Relaxed structures from a DFT study of Al at the coincidence interface of Rh(111) with Si-terminated 3C-SiC(111)

They can include metastable forms and reference structures, such as a clean host or a free molecule. Learned potentials proposed many of the starting structures, and made any amorphous part.

A periodic cell (AlC36Rh83Si36), relaxed in r2SCAN with the first 30 atoms held:
156
Lattice="8.0618 4.6545 0 -8.0618 4.6545 0 0 0 25.4217" pbc="T T T"
Si -5.378 3.107 21.382
Si -0.003 3.106 21.382
Si 5.372 3.107 21.382
Si -2.696 4.651 21.382
Si 2.679 4.651 21.382
Si 8.053 4.651 21.382
Si -5.375 6.2 21.382
Si 0 6.201 21.382
Si 5.374 6.201 21.382
C -4.483 4.653 21.872
C 0.892 4.653 21.872
C 6.267 4.653 21.872
C 0.892 1.55 22.005
C -1.796 3.102 22.023
C 3.579 3.101 22.023
C -1.795 6.204 22.005
C 3.579 6.204 22.005
C 0.892 7.756 22.023
Rh -3.145 2.312 23.864
Rh -0.437 2.327 23.864
Rh 2.23 2.311 23.864
Rh -7.18 4.664 23.864
Rh -4.483 4.653 23.932
Rh -1.805 4.665 23.864
Rh 0.892 4.653 23.932
Rh 3.57 4.665 23.864
Rh 6.267 4.653 23.932
Rh -3.124 6.982 23.864
Rh -0.458 6.966 23.864
Rh 2.251 6.982 23.864
Rh 0.893 1.551 0.597
Rh -1.794 6.206 0.596
Rh 3.581 6.206 0.596
Rh -1.798 1.565 0.66
Rh -5.835 3.869 0.66
Rh -3.122 3.875 0.662
Rh -0.46 3.867 0.66
Rh 2.251 3.877 0.662
Rh 4.915 3.867 0.659
Rh -4.487 6.218 0.66
Rh 0.89 6.218 0.659
Rh -0.438 8.529 0.662
Rh -0.447 0.776 2.825
Rh -4.477 3.101 2.824
Rh 0.896 3.101 2.826
Rh -5.824 5.43 2.832
Rh -3.134 5.429 2.824
Rh -0.45 5.43 2.826
Rh 2.241 5.434 2.834
Rh 4.925 5.43 2.826
Rh -1.793 7.754 2.831
Rh -1.79 3.101 2.864
Rh 3.582 3.102 2.855
Rh 0.895 7.756 2.854
Rh -3.14 2.329 5.035
Rh -0.452 2.327 5.025
Rh 2.238 2.327 5.035
Rh -7.162 4.657 5.032
Rh -4.479 4.655 5.033
Rh -1.793 4.661 5.034
Rh 0.894 4.65 5.035
Rh 3.588 4.65 5.034
Rh 6.274 4.656 5.036
Rh -3.127 6.983 5.02
Rh -0.444 6.984 5.034
Rh 2.241 6.973 5.023
Rh 0.901 1.548 7.244
Rh -1.78 1.554 7.228
Rh -5.825 3.895 7.221
Rh -3.144 3.875 7.228
Rh -0.454 3.887 7.224
Rh 2.235 3.872 7.227
Rh 4.929 3.885 7.226
Rh -4.479 6.198 7.229
Rh -1.792 6.208 7.248
Rh 0.91 6.202 7.225
Rh 3.584 6.205 7.248
Rh -0.454 8.527 7.228
Rh -0.429 0.755 9.427
Rh -4.492 3.131 9.416
Rh -1.786 3.1 9.388
Rh 0.896 3.104 9.414
Rh 3.583 3.095 9.384
Al -5.785 5.441 9.444
Rh -3.152 5.412 9.424
Rh -0.425 5.43 9.421
Rh 2.235 5.414 9.422
Rh 4.954 5.428 9.425
Rh -1.798 7.774 9.428
Rh 0.909 7.77 9.383
Rh -3.111 2.307 11.58
Rh -0.425 2.337 11.586
Rh 2.257 2.291 11.585
Rh -7.16 4.646 11.603
Rh -1.798 4.64 11.588
Rh 3.567 4.65 11.584
Rh -3.135 6.993 11.585
Rh -0.433 6.961 11.581
Rh 2.252 7.001 11.583
Rh -4.467 4.641 11.711
Rh 0.904 4.653 11.725
Rh 6.277 4.642 11.767
Si -2.725 1.602 13.801
Si 2.652 1.598 13.803
Si -0.035 3.059 13.802
Si -8.021 4.663 13.808
Si -2.645 4.656 13.798
Si 2.734 4.66 13.8
Si -0.036 6.253 13.799
Si -2.725 7.71 13.8
Si 2.653 7.717 13.802
C 0.888 4.657 14.349
C 6.259 4.657 14.347
C -4.487 4.657 14.357
C 0.887 1.556 14.504
C -1.8 3.105 14.499
C 3.573 3.107 14.499
C -1.8 6.207 14.497
C 3.574 6.21 14.499
C 0.885 7.762 14.494
Si -4.486 4.656 16.316
Si 0.889 4.656 16.313
Si 6.262 4.656 16.315
Si 0.888 1.553 16.367
Si -1.799 3.104 16.364
Si 3.575 3.105 16.364
Si -1.799 6.206 16.363
Si 3.576 6.208 16.364
Si 0.888 7.76 16.363
C -0.91 1.542 16.966
C -3.596 3.114 16.966
C 1.778 3.115 16.966
C -6.266 4.656 16.966
C -0.891 4.656 16.964
C 4.483 4.656 16.964
C -3.596 6.198 16.966
C 1.778 6.198 16.963
C -0.91 7.769 16.963
Si -0.906 1.544 18.86
Si -3.593 3.11 18.86
Si 1.781 3.11 18.86
Si -6.268 4.655 18.86
Si -0.893 4.655 18.859
Si 4.482 4.655 18.86
Si -3.593 6.199 18.86
Si 1.781 6.199 18.859
Si -0.906 7.765 18.859
C -2.7 1.564 19.475
C 2.675 1.564 19.474
C -0.014 3.091 19.474
C -8.054 4.653 19.474
C -2.678 4.654 19.474
C 2.696 4.654 19.474
C -0.012 6.219 19.474
C -2.701 7.746 19.474
C 2.674 7.745 19.474

A periodic cell (AlC36Rh83Si36), relaxed in r2SCAN with the first 30 atoms held:
156
Lattice="8.0618 4.6545 0 -8.0618 4.6545 0 0 0 25.4217" pbc="T T T"
Si -5.378 3.107 21.382
Si -0.003 3.106 21.382
Si 5.372 3.107 21.382
Si -2.696 4.651 21.382
Si 2.679 4.651 21.382
Si 8.053 4.651 21.382
Si -5.375 6.2 21.382
Si 0 6.201 21.382
Si 5.374 6.201 21.382
C -4.483 4.653 21.872
C 0.892 4.653 21.872
C 6.267 4.653 21.872
C 0.892 1.55 22.005
C -1.796 3.102 22.023
C 3.579 3.101 22.023
C -1.795 6.204 22.005
C 3.579 6.204 22.005
C 0.892 7.756 22.023
Rh -3.145 2.312 23.864
Rh -0.437 2.327 23.864
Rh 2.23 2.311 23.864
Rh -7.18 4.664 23.864
Rh -4.483 4.653 23.932
Rh -1.805 4.665 23.864
Rh 0.892 4.653 23.932
Rh 3.57 4.665 23.864
Rh 6.267 4.653 23.932
Rh -3.124 6.982 23.864
Rh -0.458 6.966 23.864
Rh 2.251 6.982 23.864
Rh 0.891 1.552 0.6
Rh -1.795 6.206 0.6
Rh 3.579 6.208 0.6
Rh -1.8 1.564 0.659
Rh -5.836 3.869 0.66
Rh -3.125 3.876 0.66
Rh -0.461 3.869 0.659
Rh 2.25 3.876 0.661
Rh 4.912 3.868 0.661
Rh -4.487 6.221 0.66
Rh 0.888 6.219 0.659
Rh -0.438 8.531 0.66
Rh -0.453 0.777 2.834
Rh -4.482 3.106 2.833
Rh 0.893 3.102 2.825
Rh -5.828 5.433 2.826
Rh -3.137 5.433 2.826
Rh -0.451 5.43 2.833
Rh 2.238 5.433 2.826
Rh 4.921 5.432 2.826
Rh -1.795 7.756 2.825
Rh -1.795 3.103 2.857
Rh 3.579 3.103 2.865
Rh 0.892 7.758 2.857
Rh -3.139 2.326 5.035
Rh -0.448 2.331 5.035
Rh 2.236 2.332 5.036
Rh -7.164 4.659 5.035
Rh -4.482 4.65 5.022
Rh -1.798 4.659 5.035
Rh 0.886 4.66 5.023
Rh 3.581 4.656 5.037
Rh 6.272 4.66 5.023
Rh -3.14 6.983 5.036
Rh -0.456 6.988 5.035
Rh 2.235 6.978 5.036
Rh -1.784 1.549 7.226
Rh 0.894 1.555 7.248
Rh -5.825 3.891 7.227
Rh -3.15 3.877 7.225
Rh -0.452 3.896 7.225
Rh 2.237 3.874 7.233
Rh 4.914 3.886 7.234
Rh -4.475 6.216 7.233
Rh -1.796 6.21 7.248
Rh 0.899 6.205 7.227
Rh 3.579 6.208 7.249
Rh -0.459 8.535 7.226
Rh -0.464 0.76 9.423
Rh -4.492 3.128 9.421
Rh -1.795 3.107 9.387
Rh 0.89 3.115 9.418
Al 3.579 3.107 9.41
Rh -3.146 5.428 9.419
Rh -0.428 5.431 9.422
Rh 2.243 5.407 9.424
Rh 4.932 5.43 9.419
Rh -5.806 5.452 9.423
Rh -1.82 7.768 9.422
Rh 0.891 7.762 9.386
Rh -3.128 2.325 11.587
Rh -0.45 2.346 11.586
Rh 2.257 2.329 11.588
Rh 3.566 4.643 11.589
Rh -7.193 4.654 11.583
Rh -1.807 4.654 11.587
Rh -3.145 7.007 11.587
Rh -0.434 6.968 11.584
Rh 2.244 7.011 11.582
Rh -4.486 4.67 11.738
Rh 0.903 4.66 11.736
Rh 6.262 4.653 11.736
Si -2.717 1.598 13.798
Si 2.665 1.593 13.803
Si -0.033 3.057 13.799
Si 2.728 4.647 13.804
Si -8.013 4.655 13.8
Si -2.638 4.651 13.799
Si -0.032 6.251 13.8
Si -2.719 7.721 13.804
Si 2.657 7.709 13.8
C -4.48 4.65 14.354
C 0.887 4.653 14.355
C 6.268 4.658 14.354
C 0.897 1.551 14.491
C -1.796 3.102 14.5
C 3.579 3.102 14.504
C -1.799 6.209 14.491
C 3.577 6.2 14.491
C 0.891 7.756 14.497
Si -4.482 4.652 16.315
Si 0.89 4.653 16.316
Si 6.267 4.655 16.315
Si 0.894 1.551 16.36
Si -1.796 3.102 16.364
Si 3.579 3.102 16.368
Si -1.797 6.206 16.36
Si 3.578 6.203 16.36
Si 0.892 7.756 16.362
C -0.903 1.541 16.963
C -3.594 3.11 16.963
C 1.78 3.112 16.965
C -6.262 4.654 16.963
C -0.89 4.655 16.963
C 4.487 4.654 16.965
C -3.593 6.194 16.965
C 1.782 6.194 16.963
C -0.906 7.766 16.963
Si -0.903 1.543 18.859
Si -3.592 3.108 18.859
Si 1.783 3.109 18.86
Si -6.266 4.654 18.859
Si -0.892 4.654 18.859
Si 4.483 4.654 18.86
Si -3.591 6.197 18.86
Si 1.784 6.197 18.859
Si -0.904 7.763 18.859
C -2.697 1.563 19.474
C 2.677 1.563 19.474
C -0.012 3.09 19.474
C -8.052 4.652 19.474
C -2.677 4.652 19.474
C 2.697 4.652 19.474
C -0.01 6.217 19.473
C -2.699 7.744 19.474
C 2.675 7.744 19.474

A periodic cell (AlC36Rh83Si36), relaxed in r2SCAN with the first 30 atoms held:
156
Lattice="8.0618 4.6545 0 -8.0618 4.6545 0 0 0 25.4217" pbc="T T T"
Si -5.378 3.107 21.382
Si -0.003 3.106 21.382
Si 5.372 3.107 21.382
Si -2.696 4.651 21.382
Si 2.679 4.651 21.382
Si 8.053 4.651 21.382
Si -5.375 6.2 21.382
Si 0 6.201 21.382
Si 5.374 6.201 21.382
C -4.483 4.653 21.872
C 0.892 4.653 21.872
C 6.267 4.653 21.872
C 0.892 1.55 22.005
C -1.796 3.102 22.023
C 3.579 3.101 22.023
C -1.795 6.204 22.005
C 3.579 6.204 22.005
C 0.892 7.756 22.023
Rh -3.145 2.312 23.864
Rh -0.437 2.327 23.864
Rh 2.23 2.311 23.864
Rh -7.18 4.664 23.864
Rh -4.483 4.653 23.932
Rh -1.805 4.665 23.864
Rh 0.892 4.653 23.932
Rh 3.57 4.665 23.864
Rh 6.267 4.653 23.932
Rh -3.124 6.982 23.864
Rh -0.458 6.966 23.864
Rh 2.251 6.982 23.864
Rh 0.891 1.552 0.595
Rh -1.796 6.207 0.595
Rh 3.579 6.207 0.595
Rh -1.8 1.565 0.656
Rh -5.836 3.868 0.657
Rh -3.125 3.876 0.657
Rh -0.462 3.869 0.654
Rh 2.249 3.876 0.654
Rh 4.913 3.868 0.656
Rh -4.487 6.219 0.656
Rh 0.887 6.218 0.654
Rh -0.438 8.53 0.656
Rh -0.451 0.777 2.82
Rh -4.481 3.103 2.82
Rh 0.891 3.102 2.821
Rh -5.828 5.43 2.821
Rh -3.139 5.434 2.821
Rh -0.453 5.432 2.822
Rh 2.237 5.432 2.822
Rh 4.922 5.432 2.82
Rh -1.796 7.758 2.819
Rh -1.795 3.103 2.851
Rh 3.579 3.104 2.851
Rh 0.891 7.757 2.851
Rh -3.142 2.33 5.027
Rh -0.454 2.325 5.021
Rh 2.234 2.33 5.019
Rh -7.169 4.659 5.028
Rh -4.483 4.656 5.026
Rh -1.795 4.657 5.019
Rh 0.891 4.656 5.025
Rh 3.583 4.658 5.02
Rh 6.265 4.656 5.026
Rh -3.139 6.981 5.028
Rh -0.455 6.987 5.02
Rh 2.235 6.983 5.019
Rh -1.783 1.55 7.218
Rh 0.891 1.537 7.209
Rh -5.827 3.884 7.216
Rh -3.142 3.882 7.215
Rh -0.457 3.888 7.204
Rh 2.232 3.875 7.204
Rh 4.919 3.897 7.22
Rh -4.482 6.208 7.215
Rh -1.811 6.218 7.209
Rh 0.899 6.21 7.204
Rh 3.593 6.218 7.209
Rh -0.464 8.528 7.22
Rh -0.463 0.774 9.437
Rh -4.485 3.122 9.416
Rh -1.795 3.103 9.384
Rh 0.884 3.108 9.375
Rh 3.58 3.11 9.384
Rh -5.813 5.427 9.417
Rh -3.154 5.425 9.417
Rh -0.448 5.438 9.376
Rh 2.236 5.428 9.376
Rh 4.931 5.428 9.437
Rh -1.796 7.772 9.435
Rh 0.886 7.762 9.384
Al 0.891 4.659 11.489
Rh -3.124 2.312 11.586
Rh 2.252 2.313 11.568
Rh -0.412 2.422 11.597
Rh 3.48 4.65 11.598
Rh -7.197 4.655 11.585
Rh -1.823 4.653 11.567
Rh -0.396 6.906 11.599
Rh -3.13 7.011 11.585
Rh 2.243 7.012 11.566
Rh -4.484 4.659 11.777
Rh 6.265 4.659 11.782
Si -2.721 1.602 13.807
Si 2.653 1.603 13.803
Si -0.029 3.059 13.829
Si -8.007 4.654 13.808
Si -2.631 4.655 13.803
Si 2.734 4.654 13.83
Si -0.029 6.25 13.83
Si -2.72 7.706 13.808
Si 2.655 7.705 13.803
C -4.482 4.654 14.345
C 6.267 4.654 14.344
C 0.892 4.654 14.388
C 0.893 1.55 14.51
C -1.797 3.103 14.51
C 3.58 3.101 14.51
C -1.797 6.206 14.51
C 3.58 6.207 14.51
C 0.893 7.759 14.51
Si -4.483 4.654 16.317
Si 0.892 4.654 16.323
Si 6.266 4.654 16.317
Si 0.894 1.551 16.373
Si -1.796 3.104 16.373
Si 3.578 3.1 16.374
Si -1.796 6.203 16.373
Si 3.578 6.207 16.373
Si 0.894 7.757 16.374
C -0.906 1.54 16.968
C -3.594 3.114 16.971
C 1.782 3.111 16.976
C -6.26 4.654 16.971
C -0.889 4.654 16.977
C 4.488 4.654 16.968
C -3.594 6.193 16.971
C 1.783 6.196 16.976
C -0.906 7.768 16.968
Si -0.904 1.542 18.863
Si -3.592 3.11 18.864
Si 1.784 3.108 18.865
Si -6.264 4.654 18.864
Si -0.892 4.654 18.865
Si 4.484 4.654 18.863
Si -3.592 6.196 18.864
Si 1.784 6.198 18.865
Si -0.904 7.764 18.863
C -2.698 1.563 19.476
C 2.677 1.562 19.479
C -0.012 3.089 19.477
C -8.051 4.652 19.476
C -2.677 4.652 19.479
C 2.698 4.652 19.477
C -0.01 6.218 19.477
C -2.699 7.744 19.476
C 2.676 7.745 19.479

A periodic cell (AlC36Rh83Si36), relaxed in r2SCAN with the first 30 atoms held:
156
Lattice="8.0618 4.6545 0 -8.0618 4.6545 0 0 0 25.4217" pbc="T T T"
Si -5.378 3.107 21.382
Si -0.003 3.106 21.382
Si 5.372 3.107 21.382
Si -2.696 4.651 21.382
Si 2.679 4.651 21.382
Si 8.053 4.651 21.382
Si -5.375 6.2 21.382
Si 0 6.201 21.382
Si 5.374 6.201 21.382
C -4.483 4.653 21.872
C 0.892 4.653 21.872
C 6.267 4.653 21.872
C 0.892 1.55 22.005
C -1.796 3.102 22.023
C 3.579 3.101 22.023
C -1.795 6.204 22.005
C 3.579 6.204 22.005
C 0.892 7.756 22.023
Rh -3.145 2.312 23.864
Rh -0.437 2.327 23.864
Rh 2.23 2.311 23.864
Rh -7.18 4.664 23.864
Rh -4.483 4.653 23.932
Rh -1.805 4.665 23.864
Rh 0.892 4.653 23.932
Rh 3.57 4.665 23.864
Rh 6.267 4.653 23.932
Rh -3.124 6.982 23.864
Rh -0.458 6.966 23.864
Rh 2.251 6.982 23.864
Rh 0.887 1.559 0.594
Rh -1.801 6.214 0.595
Rh 3.574 6.214 0.596
Rh -1.805 1.572 0.656
Rh -5.842 3.877 0.656
Rh -3.129 3.884 0.657
Rh -0.466 3.876 0.658
Rh 2.244 3.883 0.657
Rh 4.907 3.876 0.658
Rh -4.492 6.226 0.655
Rh 0.882 6.226 0.657
Rh -0.443 8.538 0.659
Rh -0.46 0.792 2.825
Rh -4.492 3.117 2.819
Rh 0.884 3.117 2.823
Rh -5.837 5.447 2.824
Rh -3.147 5.447 2.824
Rh -0.463 5.447 2.821
Rh 2.228 5.449 2.826
Rh 4.912 5.447 2.821
Rh -1.804 7.772 2.821
Rh -1.804 3.118 2.852
Rh 3.569 3.118 2.854
Rh 0.883 7.771 2.851
Rh -0.464 2.347 5.026
Rh -3.155 2.352 5.022
Rh 2.222 2.353 5.032
Rh -7.181 4.682 5.022
Rh -4.496 4.678 5.026
Rh -1.808 4.68 5.025
Rh 0.878 4.677 5.025
Rh 3.567 4.683 5.029
Rh 6.253 4.679 5.026
Rh -3.153 7.002 5.026
Rh -0.47 7.005 5.027
Rh 2.22 7.003 5.026
Rh -1.802 1.586 7.214
Rh 0.879 1.579 7.242
Rh -5.846 3.904 7.192
Rh -3.168 3.906 7.212
Rh -0.482 3.924 7.2
Rh 2.209 3.902 7.216
Rh 4.916 3.924 7.197
Rh -4.495 6.233 7.226
Rh -1.814 6.239 7.237
Rh 0.883 6.227 7.217
Rh 3.564 6.23 7.236
Rh -0.467 8.562 7.21
Rh -0.489 0.803 9.417
Rh 3.564 3.147 9.372
Rh -4.511 3.152 9.407
Rh -1.822 3.15 9.378
Rh 0.85 3.157 9.398
Rh -5.809 5.445 9.44
Rh -3.171 5.456 9.426
Rh -0.462 5.469 9.427
Rh 2.205 5.459 9.428
Rh 4.918 5.472 9.42
Rh -1.817 7.812 9.4
Rh 0.878 7.791 9.37
Al 2.196 2.426 11.385
Rh -3.164 2.384 11.597
Rh -0.465 2.385 11.578
Rh -7.259 4.687 11.559
Rh -1.869 4.689 11.582
Rh 3.529 4.702 11.579
Rh -0.461 7.02 11.598
Rh -3.122 7.061 11.554
Rh 2.224 7.077 11.577
Rh 6.226 4.718 11.715
Rh 0.877 4.689 11.788
Rh -4.638 4.908 11.976
Si -2.709 1.58 13.791
Si -0.023 3.047 13.8
Si -8.008 4.633 13.79
Si -2.608 4.63 13.816
Si 2.742 4.641 13.803
Si -0.028 6.249 13.799
Si -2.701 7.696 13.786
Si 2.665 7.674 13.812
Si -5.353 6.162 13.914
C -4.442 4.586 14.405
C 0.898 4.643 14.353
C 6.275 4.638 14.359
C 0.918 1.536 14.484
C -1.777 3.077 14.508
C 3.581 3.071 14.485
C -1.789 6.193 14.506
C 3.591 6.177 14.507
C 0.901 7.746 14.506
Si -4.465 4.626 16.347
Si 0.897 4.645 16.315
Si 6.274 4.64 16.313
Si 0.902 1.54 16.364
Si -1.784 3.086 16.37
Si 3.585 3.088 16.365
Si -1.787 6.195 16.368
Si 3.587 6.187 16.369
Si 0.898 7.745 16.368
C -0.893 1.525 16.965
C -3.58 3.089 16.979
C 1.788 3.103 16.963
C -6.253 4.642 16.968
C -0.881 4.642 16.967
C 4.494 4.637 16.965
C -3.585 6.182 16.97
C 1.789 6.183 16.967
C -0.899 7.756 16.97
Si -0.897 1.534 18.861
Si -3.584 3.097 18.869
Si 1.787 3.102 18.861
Si -6.262 4.646 18.864
Si -0.886 4.646 18.862
Si 4.488 4.643 18.861
Si -3.586 6.19 18.865
Si 1.787 6.189 18.862
Si -0.9 7.756 18.862
C 2.681 1.557 19.474
C -0.008 3.083 19.474
C -8.047 4.645 19.476
C -2.673 4.645 19.475
C 2.702 4.646 19.474
C -0.006 6.211 19.475
C 5.37 6.207 19.474
C -2.695 7.737 19.476
C 2.68 7.737 19.475

A slab (AlC36Rh83Si36, net moment 5.2 μB), relaxed in r2SCAN with the first 30 atoms held:
156
Lattice="8.0618 4.6545 0 -8.0618 4.6545 0 0 0 36.14" pbc="T T F"
Si -5.377 3.107 14.035
Si -0.003 3.106 14.035
Si 5.372 3.107 14.035
Si -2.696 4.651 14.035
Si 2.679 4.651 14.035
Si 8.054 4.651 14.035
Si -5.374 6.2 14.035
Si 0 6.201 14.035
Si 5.375 6.201 14.035
C -4.483 4.653 14.525
C 0.892 4.653 14.525
C 6.267 4.653 14.525
C 0.892 1.55 14.658
C -1.795 3.102 14.677
C 3.579 3.101 14.677
C -1.795 6.204 14.658
C 3.579 6.204 14.658
C 0.892 7.756 14.677
Rh -3.145 2.312 16.517
Rh -0.436 2.327 16.517
Rh 2.23 2.311 16.517
Rh -7.179 4.664 16.517
Rh -1.804 4.665 16.517
Rh 3.57 4.665 16.517
Rh -3.123 6.982 16.517
Rh -0.457 6.966 16.517
Rh 2.251 6.982 16.517
Rh -4.483 4.653 16.585
Rh 0.892 4.653 16.585
Rh 6.267 4.653 16.585
Si 2.683 1.55 6.496
Si -0.004 3.1 6.496
Si 5.37 3.101 6.496
Si -2.69 4.653 6.496
Si 2.685 4.653 6.496
Si 8.059 4.653 6.496
Si -0.004 6.205 6.496
Si 5.371 6.205 6.496
Si 2.683 7.755 6.496
C 0.892 1.55 7.093
C -1.795 3.101 7.094
C 3.579 3.101 7.094
C -4.482 4.653 7.089
C 0.892 4.653 7.089
C 6.267 4.653 7.089
C -1.795 6.204 7.093
C 3.579 6.204 7.093
C 0.892 7.756 7.094
Si 0.892 1.55 9.001
Si -1.795 3.101 9.002
Si 3.579 3.101 9.002
Si -4.482 4.653 8.996
Si 0.892 4.653 8.996
Si 6.267 4.653 8.996
Si -1.795 6.204 9.001
Si 3.579 6.204 9.001
Si 0.892 7.756 9.002
C -0.901 1.547 9.61
C -3.588 3.104 9.61
C 1.786 3.103 9.61
C -6.271 4.653 9.61
C -0.896 4.653 9.61
C 4.478 4.653 9.61
C -3.588 6.202 9.61
C 1.787 6.201 9.61
C -0.901 7.758 9.61
Si -0.9 1.547 11.513
Si -3.588 3.103 11.512
Si 1.786 3.103 11.513
Si -6.271 4.653 11.512
Si -0.897 4.653 11.513
Si 4.478 4.653 11.513
Si -3.588 6.202 11.513
Si 1.787 6.202 11.513
Si -0.901 7.758 11.513
C -2.696 1.56 12.121
C 2.679 1.56 12.121
C -0.01 3.092 12.121
C -8.054 4.652 12.121
C -2.68 4.652 12.121
C 2.695 4.652 12.121
C -0.008 6.214 12.121
C -2.697 7.746 12.121
C 2.677 7.746 12.121
Rh 0.89 1.549 18.671
Rh -1.801 1.562 18.736
Rh -5.837 3.867 18.736
Rh -3.127 3.872 18.736
Rh -0.462 3.867 18.735
Rh 2.248 3.872 18.735
Rh 4.912 3.867 18.736
Rh -4.487 6.217 18.737
Rh -1.797 6.203 18.671
Rh 0.887 6.217 18.735
Rh 3.577 6.203 18.671
Rh -0.439 8.527 18.737
Rh -0.454 0.773 20.901
Rh -4.485 3.098 20.902
Rh -1.798 3.099 20.935
Rh 0.889 3.099 20.904
Rh 3.578 3.099 20.935
Rh -5.831 5.427 20.902
Rh -3.141 5.427 20.901
Rh -0.455 5.427 20.905
Rh 2.233 5.427 20.903
Rh 4.918 5.427 20.902
Rh -1.798 7.752 20.902
Rh 0.889 7.755 20.935
Rh -3.146 2.323 23.11
Rh -0.456 2.322 23.106
Rh 2.231 2.325 23.106
Rh -7.172 4.654 23.11
Rh -4.486 4.651 23.108
Rh -1.797 4.651 23.106
Rh 0.889 4.651 23.117
Rh 3.577 4.651 23.106
Rh 6.263 4.651 23.108
Rh -3.14 6.975 23.11
Rh -0.456 6.979 23.105
Rh 2.232 6.976 23.106
Rh -1.793 1.546 25.316
Rh 0.887 1.535 25.289
Rh -5.827 3.869 25.315
Rh -3.142 3.88 25.317
Rh -0.456 3.874 25.32
Rh 2.231 3.874 25.32
Rh 4.915 3.881 25.315
Rh -4.493 6.2 25.316
Rh -1.81 6.208 25.289
Rh 0.887 6.202 25.32
Rh 3.585 6.208 25.289
Rh -0.461 8.523 25.316
Rh -0.45 0.773 27.491
Rh -4.487 3.093 27.491
Rh -1.802 3.097 27.5
Rh 0.887 3.11 27.498
Rh 3.577 3.097 27.5
Rh -5.835 5.428 27.491
Rh -3.138 5.43 27.491
Rh -0.446 5.42 27.498
Rh 2.222 5.42 27.497
Rh 4.914 5.429 27.491
Rh -1.801 7.748 27.491
Rh 0.887 7.755 27.5
Rh -3.154 2.316 29.645
Rh -7.178 4.656 29.646
Rh -3.139 6.972 29.646
Rh -0.459 2.334 29.652
Rh 2.23 2.332 29.651
Rh -4.488 4.649 29.654
Rh -1.792 4.642 29.652
Al 0.885 4.649 29.666
Rh 3.56 4.642 29.652
Rh 6.26 4.649 29.654
Rh -0.448 6.97 29.651
Rh 2.217 6.97 29.652
